Relaxed structures: R-3c GaBO3(10-11) on I4/mmm Sr4P2O(001)

2 cells of GaBO3(10-11) on 2 of Sr4P2O(001), with [1-210] along [010]; the film is strained by +4.9% and −2.0% in the plane and −0.8% along its normal. The learned potential PET-MAD placed the film on the substrate, for up to three pairs of terminations. DFT then relaxed up to 6 Å on each side of the interface, with the rest of the substrate held and the rest of the film rigid, and the same atoms of each slab alone.

The interface (18 B, 18 Ga, 60 O, 12 P and 24 Sr atoms), relaxed in r2SCAN+rVV10:
132
Lattice="4.796 0 0 0 9.592 0 0 0 53.76" pbc="T T F"
Sr 0.003 0.01 6.753
Sr 0.003 4.805 6.753
P 2.391 2.393 7.319
P 2.391 7.189 7.319
O 4.795 4.795 9.346
O 4.795 9.591 9.346
Sr 2.397 0 9.463
Sr 4.793 2.398 9.466
Sr 2.397 4.796 9.463
Sr 4.793 7.194 9.466
P 2.398 2.398 11.673
P 2.398 7.194 11.673
Sr 0 0 12.309
Sr 0 4.796 12.309
Sr 2.398 2.398 14.701
Sr 2.398 7.194 14.701
P 0 0 15.338
P 0 4.796 15.338
Sr 2.398 0 17.492
Sr 0 2.398 17.492
O 2.398 2.398 17.492
Sr 2.398 4.796 17.492
Sr 0 7.194 17.492
O 2.398 7.194 17.492
P 0 0 19.647
P 0 4.796 19.647
Sr 2.398 2.398 20.283
Sr 2.398 7.194 20.283
Sr 0 0 22.675
Sr 0 4.796 22.675
P 2.398 2.398 23.311
P 2.398 7.194 23.311
O 0.004 0.008 25.155
Sr 2.389 4.723 25.328
Sr 0.008 2.363 25.384
O 4.785 4.819 25.419
Sr 4.793 7.252 25.376
Sr 2.403 0.034 25.701
P 2.348 6.949 27.493
P 2.503 2.506 27.58
Sr 4.728 4.915 28.079
Sr 0.105 1.691 29.263
Ga 1.973 7.487 29.613
O 0.483 8.756 29.667
O 3.335 4.987 30.092
O 1.024 4.053 30.42
O 3.111 8.617 30.702
B 2.344 4.289 30.759
B 4.516 8.693 30.78
O 1.411 6.448 31.366
O 3.724 1.362 31.482
Ga 4.58 5.022 31.604
Ga 2.179 0.248 31.892
O 2.866 3.895 31.989
O 0.403 8.788 31.981
O 1.092 1.744 32.459
O 3.565 6.544 32.512
B 2.164 6.582 32.518
B 4.478 1.69 32.567
O 0.448 4.322 33.337
O 2.843 9.036 33.426
Ga 2.122 3.173 33.549
Ga 4.573 7.883 33.567
O 1.473 6.773 33.715
O 3.85 1.976 33.763
O 3.144 4.621 34.513
B 4.53 4.61 34.491
O 0.739 9.4 34.517
B 2.12 9.367 34.546
O 1.474 2.418 35.246
O 3.872 7.214 35.246
Ga 4.566 1.252 35.444
Ga 2.167 6.048 35.444
O 2.853 0.094 35.641
O 0.455 4.89 35.641
B 2.191 2.713 36.389
O 3.585 2.709 36.389
O 1.187 7.505 36.389
B 4.589 7.509 36.389
O 0.46 0.541 37.133
O 2.858 5.337 37.133
Ga 4.563 4.173 37.335
Ga 2.165 8.969 37.335
O 1.481 3.015 37.536
O 3.879 7.811 37.536
O 3.147 0.837 38.279
B 4.541 0.847 38.274
O 0.75 5.633 38.279
B 2.143 5.643 38.274
O 3.872 3.463 39.027
O 1.474 8.259 39.027
Ga 2.167 2.297 39.225
Ga 4.566 7.093 39.225
O 0.455 1.139 39.422
O 2.853 5.935 39.422
O 1.187 3.754 40.17
B 4.589 3.759 40.17
B 2.191 8.555 40.17
O 3.585 8.55 40.17
O 2.858 1.587 40.914
O 0.46 6.383 40.914
Ga 4.563 0.422 41.116
Ga 2.165 5.218 41.116
O 3.879 4.06 41.317
O 1.481 8.856 41.317
B 4.54 6.682 42.038
O 0.754 1.859 42.097
B 2.147 1.878 42.061
O 3.149 6.647 42.092
O 3.891 9.208 42.675
O 1.457 4.47 42.846
Ga 2.183 8.11 43.008
Ga 4.553 3.35 43.09
O 2.87 2.162 43.21
O 0.463 7.01 43.173
B 4.566 9.5 43.824
O 1.164 9.509 43.977
O 3.502 4.725 44.118
B 2.084 4.796 44.062
O 0.469 2.497 44.783
Ga 4.613 6.206 44.776
O 2.894 7.286 44.811
O 3.738 0.112 44.877
Ga 2.11 1.493 44.877
O 1.329 5.167 45.113
B 4.538 1.996 45.874
O 0.781 7.606 46.011
B 2.201 7.693 45.963
O 3.239 2.273 46.102
Ga 4.448 9.049 46.503
O 0.516 1.086 46.647
O 2.875 8.24 47.008

The strained slab of R-3c GaBO3(10-11) alone (18 B, 18 Ga and 54 O atoms), relaxed in r2SCAN+rVV10:
90
Lattice="4.796 0 0 0 9.592 0 0 0 30.72" pbc="T T F"
O 0.484 7.8 6.65
O 2.941 5.378 7.037
Ga 2.068 7.006 7.148
O 0.844 4.183 7.552
O 3.187 8.451 7.645
B 4.608 8.363 7.686
B 2.141 4.465 7.783
O 3.724 1.306 8.536
Ga 4.502 4.971 8.758
O 1.337 6.349 8.766
O 0.495 8.772 8.845
Ga 2.221 0.259 8.866
O 2.865 3.957 8.882
O 1.104 1.734 9.537
B 4.48 1.667 9.588
O 3.558 6.549 9.664
B 2.166 6.559 9.811
O 0.467 4.304 10.436
O 2.864 9.043 10.467
Ga 2.147 3.121 10.556
Ga 4.582 7.947 10.632
O 3.847 1.993 10.805
O 1.489 6.85 10.961
O 3.147 4.601 11.553
B 4.541 4.585 11.581
O 0.755 9.412 11.551
B 2.146 9.373 11.599
O 1.477 2.413 12.33
O 3.875 7.209 12.33
Ga 4.569 1.247 12.527
Ga 2.171 6.043 12.527
O 2.857 0.089 12.725
O 0.459 4.885 12.725
B 2.194 2.708 13.473
O 3.588 2.704 13.473
O 1.19 7.5 13.473
B 4.592 7.504 13.473
O 0.463 0.536 14.217
O 2.861 5.332 14.217
Ga 4.567 4.167 14.418
Ga 2.169 8.963 14.418
O 1.485 3.01 14.62
O 3.883 7.806 14.62
O 3.151 0.832 15.362
B 4.545 0.842 15.358
O 0.753 5.628 15.362
B 2.147 5.638 15.358
O 3.875 3.458 16.11
O 1.477 8.254 16.11
Ga 2.171 2.292 16.308
Ga 4.569 7.088 16.308
O 0.459 1.134 16.506
O 2.857 5.93 16.506
O 1.19 3.749 17.253
B 4.592 3.754 17.253
B 2.194 8.55 17.253
O 3.588 8.545 17.253
O 2.861 1.582 17.998
O 0.463 6.378 17.998
Ga 4.567 0.417 18.199
Ga 2.169 5.213 18.199
O 3.883 4.055 18.401
O 1.485 8.851 18.401
B 2.151 1.873 19.145
B 4.543 6.677 19.121
O 0.758 1.854 19.18
O 3.153 6.642 19.175
O 3.894 9.203 19.758
O 1.461 4.465 19.93
Ga 2.187 8.105 20.092
Ga 4.557 3.345 20.173
O 2.874 2.157 20.293
O 0.466 7.005 20.257
B 4.57 9.495 20.908
B 2.088 4.791 21.146
O 1.168 9.504 21.061
O 3.506 4.72 21.202
O 0.473 2.492 21.866
Ga 4.616 6.201 21.86
O 2.898 7.281 21.895
O 3.741 0.107 21.961
Ga 2.114 1.488 21.961
O 1.332 5.162 22.197
B 4.542 1.991 22.958
B 2.205 7.688 23.046
O 0.785 7.601 23.095
O 3.243 2.268 23.186
Ga 4.452 9.044 23.587
O 0.519 1.081 23.73
O 2.879 8.235 24.091
